Relaxed surfaces of Ba6Hf5S16 (I4/mmm)

Miller indices refer to the conventional cell with roughly a = 5.0 Å, c = 55.8 Å. A slab's termination, or an adsorbate's site, needn't be the most stable one. Unless it was free, the lattice is the bulk crystal's, which may come from another functional.

A (001) slab (Ba6Hf5S16), relaxed in r2SCAN+rVV10:
27
Lattice="4.9678 0 0 0 4.9678 0 0 0 40.8222" pbc="T T F"
S 0 0 7.884
Ba 2.484 2.484 8.421
Hf 0 0 10.332
S 2.484 0 10.516
S 0 2.484 10.516
S 0 0 12.937
Ba 2.484 2.484 13.109
Hf 0 0 15.406
S 2.484 0 15.456
S 0 2.484 15.456
S 0 0 17.922
Ba 2.484 2.484 17.961
Hf 0 0 20.411
S 2.484 0 20.411
S 0 2.484 20.411
S 0 0 22.9
Ba 2.484 2.484 22.861
Hf 0 0 25.416
S 2.484 0 25.367
S 0 2.484 25.367
Ba 2.484 2.484 27.713
S 0 0 27.886
S 2.484 0 30.306
S 0 2.484 30.306
Hf 0 0 30.49
Ba 2.484 2.484 32.401
S 0 0 32.939
